Relaxed crystal structures

CsRbSeO3 (P-3m1), relaxed in r2SCAN:
{"group": "P-3m1", "cell": {"a": 6.433, "c": 7.61}, "sites": [["Cs", "2d", "1/3", "2/3", 0.156], ["Rb", "1a", 0, 0, 0], ["Rb", "1b", 0, 0, 0.5], ["Se", "2d", "1/3", "2/3", 0.6721], ["O", "6i", 0.1952, 0.8048, 0.7662]]}

CsRb(N3)2 (P4/nbm), relaxed in r2SCAN:
{"group": "P4/nbm", "origin": 2, "cell": {"a": 6.431, "c": 7.795}, "sites": [["Cs", "2a", 0.25, 0.25, 0], ["Rb", "2b", 0.25, 0.25, 0.5], ["N", "4h", 0.75, 0.25, 0.2678], ["N", "8m", 0.8795, 0.1205, 0.2676]]}

CsRb(N3)2 (P4/mcc), relaxed in r2SCAN:
{"group": "P4/mcc", "cell": {"a": 6.447, "c": 7.784}, "sites": [["Cs", "2a", 0, 0, 0.25], ["Rb", "2c", 0.5, 0.5, 0.25], ["N", "4e", 0, 0.5, 0], ["N", "8m", 0.1385, 0.3809, 0]]}

Cs2RbBiF6 (P21/c), relaxed in r2SCAN:
{"group": "P2_1/n", "cell": {"a": 6.855, "b": 6.987, "c": 9.731, "beta": 90.1}, "sites": [["Bi", "2a", 0, 0, 0], ["Rb", "2d", 0, 0, 0.5], ["Cs", "4e", 0.5097, 0.9624, 0.2489], ["F", "4e", 0.0788, 0.0321, 0.2253], ["F", "4e", 0.7352, 0.1879, 0.0364], ["F", "4e", 0.1849, 0.2615, 0.9521]]}

CsRb(N3)2 (R-3m), relaxed in r2SCAN:
{"group": "R-3m", "cell": {"a": 4.593, "c": 33.725}, "sites": [["Cs", "3a", 0, 0, 0], ["Rb", "3b", 0, 0, 0.5], ["N", "6c", 0, 0, 0.2115], ["N", "6c", 0, 0, 0.2464], ["N", "6c", 0, 0, 0.2813]]}

CsRb(N3)2 (R-3m), relaxed in r2SCAN:
{"group": "R-3m", "cell": {"a": 5.69, "c": 17.1}, "sites": [["Cs", "3a", 0, 0, 0], ["Rb", "3b", 0, 0, 0.5], ["N", "6c", 0, 0, 0.1968], ["N", "6c", 0, 0, 0.2656], ["N", "6c", 0, 0, 0.3345]]}

Cs2Rb2(N3)3Cl (Pn-3), relaxed in r2SCAN:
{"group": "Pn-3", "origin": 1, "cell": {"a": 8.56}, "sites": [["Cl", "2a", 0, 0, 0], ["Cs", "4b", 0.25, 0.25, 0.25], ["Rb", "4c", 0.75, 0.75, 0.75], ["N", "6d", 0, 0.5, 0.5], ["N", "12g", 0.3625, 0.5, 0]]}

CsRbC2 (Pnma), relaxed in r2SCAN:
{"group": "Pnma", "cell": {"a": 9.757, "b": 4.992, "c": 9.589}, "sites": [["Cs", "4c", 1.0133, 0.25, 0.8222], ["Rb", "4c", 0.1637, 0.25, 0.4263], ["C", "4c", 0.341, 0.25, 0.13], ["C", "4c", 0.2164, 0.25, 0.0955]]}

CsRbHfCl6 (F-43m), relaxed in r2SCAN:
{"group": "F-43m", "cell": {"a": 10.351}, "sites": [["Hf", "4a", 0, 0, 0], ["Cs", "4c", 0.25, 0.25, 0.25], ["Rb", "4d", 0.75, 0.75, 0.75], ["Cl", "24f", 0.2373, 0, 0]]}

CsRb(OCN)2 (Pma2), relaxed in r2SCAN:
{"group": "Pma2", "cell": {"a": 7.7, "b": 6.446, "c": 6.374}, "sites": [["Cs", "2a", 0, 0, 0], ["Rb", "2b", 0, 0.5, 0.5183], ["C", "2c", 0.25, 0.0064, 0.5014], ["O", "2c", 0.25, 0.1521, 0.3795], ["N", "2c", 0.25, 0.8634, 0.619], ["C", "2c", 0.25, 0.4969, 0.0087], ["O", "2c", 0.25, 0.6216, 0.1523], ["N", "2c", 0.25, 0.3748, 0.8691]]}

CsRb(N3)2 (P4/mbm), relaxed in r2SCAN:
{"group": "P4/mbm", "cell": {"a": 6.429, "c": 15.609}, "sites": [["Cs", "4e", 0, 0, 0.1323], ["Rb", "4e", 0, 0, 0.3821], ["N", "2d", 0, 0.5, 0], ["N", "4g", 0.1295, 0.6295, 0], ["N", "2c", 0, 0.5, 0.5], ["N", "4h", 0.1295, 0.6295, 0.5], ["N", "4f", 0, 0.5, 0.2661], ["N", "8k", 0.3705, 0.8705, 0.2659]]}

CsRb(N3)2 (P4/mbm), relaxed in r2SCAN:
{"group": "P4/mbm", "cell": {"a": 6.38, "c": 7.949}, "sites": [["Cs", "2a", 0, 0, 0], ["Rb", "2b", 0, 0, 0.5], ["N", "4f", 0, 0.5, 0.2649], ["N", "8k", 0.1305, 0.6305, 0.2646]]}

CsRb(N3)2 (P4/m), relaxed in r2SCAN:
{"group": "P4/m", "cell": {"a": 6.4, "c": 3.957}, "sites": [["Cs", "1a", 0, 0, 0], ["Rb", "1c", 0.5, 0.5, 0], ["N", "2f", 0, 0.5, 0.5], ["N", "4k", 0.1393, 0.3797, 0.5]]}
